Relaxed structures: Ibam Ba2ZnAs2(010) on P-4m2 CdZnTe2(100) [zincblende (110)]

2 cells of Ba2ZnAs2(010) on 3 of CdZnTe2(100), with [001] along [001]; the film is strained by −2.5% and −3.4% in the plane and +2.1% along its normal. The learned potential PET-MAD placed the film on the substrate, for up to three pairs of terminations. DFT then relaxed up to 6 Å on each side of the interface, with the rest of the substrate held and the rest of the film rigid, and the same atoms of each slab alone.

The interface (32 As, 32 Ba, 15 Cd, 30 Te and 31 Zn atoms), relaxed in r2SCAN+rVV10:
140
Lattice="0 6.3806 0 -13.2915 0 0 0 0 60.48" pbc="T T F"
Te -8.863 1.645 6.577
Te -4.432 1.645 6.577
Te -0.002 1.645 6.577
Zn -11.079 2.778 7.366
Zn -6.649 2.778 7.366
Zn -2.219 2.778 7.366
Cd -13.29 0.088 8.921
Cd -8.86 0.088 8.921
Cd -4.429 0.088 8.921
Te -11.077 4.718 9.091
Te -6.646 4.718 9.091
Te -2.216 4.718 9.091
Te -8.861 1.727 11.246
Te -4.431 1.727 11.246
Te 0 1.727 11.246
Zn -11.076 3.19 11.246
Zn -6.646 3.19 11.246
Zn -2.215 3.19 11.246
Cd -8.861 0 13.461
Cd -4.431 0 13.461
Cd 0 0 13.461
Te -11.076 4.653 13.461
Te -6.646 4.653 13.461
Te -2.215 4.653 13.461
Te -8.861 1.727 15.676
Te -4.431 1.727 15.676
Te 0 1.727 15.676
Zn -11.076 3.19 15.676
Zn -6.646 3.19 15.676
Zn -2.215 3.19 15.676
Cd -8.861 0 17.892
Cd -4.431 0 17.892
Cd 0 0 17.892
Te -11.076 4.653 17.892
Te -6.646 4.653 17.892
Te -2.215 4.653 17.892
Te -8.861 1.727 20.107
Te -4.431 1.727 20.107
Te 0 1.727 20.107
Zn -11.076 3.19 20.107
Zn -6.646 3.19 20.107
Zn -2.215 3.19 20.107
Te -6.739 4.746 22.214
Te -2.124 4.706 22.246
Cd -4.413 6.301 22.221
Cd -8.986 0.09 22.428
Te -11.108 4.625 22.355
Cd -13.215 0.129 22.467
Te -4.468 1.911 24.247
Zn -6.834 3.213 24.328
Zn -2.07 3.152 24.372
Te -8.927 1.709 24.749
Zn -11.127 3.274 24.669
Te -13.274 1.661 24.853
Cd -4.592 6 25.608
Te -2.394 4.639 26.495
Te -6.62 4.486 26.584
Te -11.052 4.878 26.753
Cd -8.604 6.378 27.107
Cd -0.271 6.279 27.319
Ba -8.611 3.175 29.235
Ba -4.67 6.212 29.309
Ba -1.876 3.061 29.475
Ba -11.176 6.302 29.845
As -7.978 0 29.869
As -1.255 6.315 29.936
As -5.162 3.07 30.033
As -11.861 3.048 30.19
Zn -6.602 1.571 31.357
Zn -6.584 4.628 31.369
Zn -13.254 4.64 31.526
Zn -13.261 1.52 31.562
As -8.025 3.125 32.813
As -5.325 6.288 32.822
As -1.411 3.1 32.917
As -11.978 6.263 33.054
Ba -11.225 3.091 33.442
Ba -4.64 3.092 33.377
Ba -8.61 6.307 33.36
Ba -2.051 6.282 33.379
Ba -7.95 3.115 36.369
Ba -1.304 3.115 36.369
Ba -11.992 6.296 36.367
Ba -5.346 6.296 36.367
As -11.307 3.093 36.828
As -4.662 3.093 36.828
As -8.639 6.314 36.822
As -1.993 6.314 36.822
Zn -9.968 1.513 38.31
Zn -3.322 1.513 38.31
Zn -9.97 4.706 38.298
Zn -3.325 4.706 38.298
As -8.633 3.123 39.778
As -1.987 3.123 39.778
As -11.305 6.285 39.779
As -4.659 6.285 39.779
Ba -11.991 3.107 40.235
Ba -5.345 3.107 40.235
Ba -7.946 6.302 40.239
Ba -1.301 6.302 40.239
Ba -8.669 3.106 43.227
Ba -2.023 3.106 43.227
Ba -11.273 6.305 43.23
Ba -4.627 6.305 43.23
As -11.961 3.124 43.683
As -5.316 3.124 43.683
As -7.984 6.284 43.689
As -1.339 6.284 43.689
Zn -6.647 1.516 45.159
Zn -0.002 1.516 45.159
Zn -6.645 4.703 45.171
Zn 0.001 4.703 45.171
As -7.982 3.095 46.64
As -1.336 3.095 46.64
As -11.955 6.313 46.639
As -5.31 6.313 46.639
Ba -11.269 3.112 47.1
Ba -4.623 3.112 47.1
Ba -8.668 6.298 47.096
Ba -2.022 6.298 47.096
Ba -7.946 3.11 50.038
Ba -1.3 3.11 50.038
Ba -12 6.303 50.033
Ba -5.354 6.303 50.033
As -11.332 3.11 50.538
As -4.686 3.11 50.538
As -8.617 6.298 50.534
As -1.971 6.298 50.534
Zn -9.97 1.517 51.953
Zn -3.324 1.517 51.953
Zn -9.973 4.708 51.956
Zn -3.328 4.708 51.956
As -8.602 3.108 53.413
As -1.956 3.108 53.413
As -11.344 6.301 53.413
As -4.698 6.301 53.413
Ba -11.895 3.112 53.922
Ba -5.25 3.112 53.922
Ba -8.048 6.3 53.922
Ba -1.402 6.3 53.922

The strained slab of Ibam Ba2ZnAs2(010) alone (32 As, 32 Ba and 16 Zn atoms), relaxed in r2SCAN+rVV10:
80
Lattice="0 6.3806 0 -13.2915 0 0 0 0 38.4" pbc="T T F"
Ba -8.613 3.12 7.031
Ba -1.967 3.12 7.031
Ba -11.384 6.31 7.031
Ba -4.738 6.31 7.03
As -11.92 3.12 7.516
As -5.273 3.12 7.517
As -8.076 6.311 7.517
As -1.431 6.311 7.517
Zn -6.674 1.525 8.959
Zn -0.029 1.525 8.959
Zn -6.675 4.715 8.96
Zn -0.029 4.715 8.959
As -8.031 3.122 10.398
As -1.385 3.122 10.398
As -11.962 6.311 10.397
As -5.316 6.311 10.397
Ba -11.291 3.121 10.857
Ba -4.646 3.121 10.858
Ba -8.7 6.314 10.858
Ba -2.055 6.314 10.858
Ba -7.969 3.139 13.842
Ba -1.323 3.139 13.842
Ba -12.012 6.32 13.84
Ba -5.366 6.32 13.84
As -11.327 3.117 14.301
As -4.681 3.117 14.301
As -8.658 6.338 14.296
As -2.012 6.338 14.296
Zn -9.987 1.537 15.783
Zn -3.341 1.537 15.783
Zn -9.99 4.73 15.771
Zn -3.344 4.73 15.771
As -8.652 3.147 17.251
As -2.006 3.147 17.251
As -11.324 6.309 17.252
As -4.678 6.309 17.252
Ba -12.01 3.131 17.708
Ba -5.365 3.131 17.708
Ba -7.966 6.326 17.712
Ba -1.32 6.326 17.712
Ba -8.689 3.13 20.701
Ba -2.043 3.13 20.701
Ba -11.292 6.329 20.703
Ba -4.646 6.329 20.703
As -11.981 3.148 21.156
As -5.335 3.148 21.156
As -8.004 6.307 21.162
As -1.358 6.307 21.162
Zn -6.667 1.54 22.632
Zn -0.021 1.54 22.632
Zn -6.664 4.727 22.644
Zn -0.018 4.727 22.644
As -8.001 3.119 24.113
As -1.355 3.119 24.113
As -11.975 6.337 24.112
As -5.329 6.337 24.112
Ba -11.289 3.136 24.573
Ba -4.643 3.136 24.573
Ba -8.688 6.322 24.569
Ba -2.042 6.322 24.569
Ba -7.965 3.134 27.511
Ba -1.32 3.134 27.511
Ba -12.02 6.327 27.506
Ba -5.374 6.327 27.506
As -11.352 3.134 28.011
As -4.706 3.134 28.011
As -8.636 6.322 28.007
As -1.99 6.322 28.007
Zn -9.989 1.541 29.426
Zn -3.344 1.541 29.426
Zn -9.993 4.732 29.429
Zn -3.347 4.732 29.429
As -8.621 3.132 30.886
As -1.975 3.132 30.886
As -11.364 6.325 30.886
As -4.718 6.325 30.886
Ba -11.915 3.136 31.395
Ba -5.269 3.136 31.395
Ba -8.068 6.324 31.395
Ba -1.422 6.324 31.395

The interface (32 As, 32 Ba, 15 Cd, 30 Te and 31 Zn atoms), relaxed in r2SCAN+rVV10:
140
Lattice="0 6.3806 0 -13.2915 0 0 0 0 61.44" pbc="T T F"
Te -11.08 4.465 6.963
Te -6.65 4.465 6.963
Te -2.219 4.465 6.963
Cd -8.865 5.92 7.682
Cd -4.434 5.92 7.682
Cd -0.004 5.92 7.682
Te -8.864 1.747 9.328
Te -4.434 1.747 9.328
Te -0.003 1.747 9.328
Zn -11.079 3.23 9.269
Zn -6.648 3.23 9.269
Zn -2.218 3.23 9.269
Cd -8.861 0 11.532
Cd -4.431 0 11.532
Cd 0 0 11.532
Te -11.076 4.653 11.532
Te -6.646 4.653 11.532
Te -2.215 4.653 11.532
Te -8.861 1.727 13.748
Te -4.431 1.727 13.748
Te 0 1.727 13.748
Zn -11.076 3.19 13.748
Zn -6.646 3.19 13.748
Zn -2.215 3.19 13.748
Cd -8.861 0 15.963
Cd -4.431 0 15.963
Cd 0 0 15.963
Te -11.076 4.653 15.963
Te -6.646 4.653 15.963
Te -2.215 4.653 15.963
Te -8.861 1.727 18.178
Te -4.431 1.727 18.178
Te 0 1.727 18.178
Zn -11.076 3.19 18.178
Zn -6.646 3.19 18.178
Zn -2.215 3.19 18.178
Cd -8.861 0 20.393
Cd -4.431 0 20.393
Cd 0 0 20.393
Te -11.076 4.653 20.393
Te -6.646 4.653 20.393
Te -2.215 4.653 20.393
Zn -11.097 3.136 22.533
Te -8.858 1.726 22.602
Te -4.407 1.73 22.623
Te -0.045 1.726 22.613
Zn -6.629 3.173 22.57
Zn -2.229 3.296 22.704
Te -11.144 4.727 24.654
Te -6.612 4.781 24.694
Cd -8.9 0.017 24.844
Cd -4.225 0.008 24.839
Cd -0.223 6.339 24.791
Te -2.24 4.482 25.075
Zn -11.09 2.733 26.234
Zn -6.66 2.831 26.353
Te -13.233 1.57 27.113
Te -8.89 1.686 27.119
Te -4.569 1.559 27.197
Zn -2.231 2.677 28.091
Ba -11.416 2.879 29.991
Ba -7.736 6.148 29.981
Ba -0.955 6.094 30.009
Ba -5.075 2.954 30.291
As -1.629 2.945 30.45
As -8.221 2.958 30.736
As -10.995 6.093 30.662
As -4.381 6.085 30.681
Zn -3.006 1.281 32.036
Zn -9.614 1.313 32.104
Zn -9.62 4.544 32.104
Zn -3.002 4.552 32.063
As -1.55 6.117 33.405
As -11.006 2.921 33.521
As -4.261 2.904 33.56
As -8.261 6.119 33.572
Ba -7.615 2.928 34.021
Ba -0.952 2.92 33.995
Ba -11.629 6.118 33.99
Ba -5.03 6.111 33.988
Ba -10.931 3.01 36.977
Ba -4.285 3.01 36.977
Ba -8.328 6.191 36.975
Ba -1.682 6.191 36.975
As -7.643 2.988 37.436
As -0.997 2.988 37.436
As -11.62 6.209 37.43
As -4.974 6.209 37.43
Zn -12.949 1.408 38.918
Zn -6.303 1.408 38.918
Zn -12.952 4.601 38.906
Zn -6.306 4.601 38.906
As -11.614 3.018 40.386
As -4.968 3.018 40.386
As -7.64 6.18 40.387
As -0.994 6.18 40.387
Ba -8.326 3.002 40.843
Ba -1.681 3.002 40.843
Ba -10.927 6.197 40.847
Ba -4.282 6.197 40.847
Ba -11.65 3.001 43.836
Ba -5.005 3.001 43.836
Ba -7.608 6.2 43.838
Ba -0.962 6.2 43.838
As -8.297 3.019 44.291
As -1.651 3.019 44.291
As -10.966 6.179 44.297
As -4.32 6.179 44.297
Zn -9.629 1.411 45.767
Zn -2.983 1.411 45.767
Zn -9.626 4.598 45.779
Zn -2.98 4.598 45.779
As -10.963 2.99 47.248
As -4.317 2.99 47.248
As -8.291 6.208 47.247
As -1.645 6.208 47.247
Ba -7.604 3.007 47.708
Ba -0.959 3.007 47.708
Ba -11.649 6.193 47.704
Ba -5.003 6.193 47.704
Ba -10.927 3.005 50.646
Ba -4.282 3.005 50.646
Ba -8.335 6.199 50.641
Ba -1.69 6.199 50.641
As -7.668 3.005 51.146
As -1.022 3.005 51.146
As -11.598 6.193 51.142
As -4.952 6.193 51.142
Zn -12.951 1.412 52.561
Zn -6.305 1.412 52.561
Zn -12.955 4.603 52.564
Zn -6.309 4.603 52.564
As -11.583 3.003 54.021
As -4.937 3.003 54.021
As -7.679 6.197 54.021
As -1.034 6.197 54.021
Ba -8.231 3.007 54.53
Ba -1.585 3.007 54.53
Ba -11.029 6.195 54.53
Ba -4.383 6.195 54.53
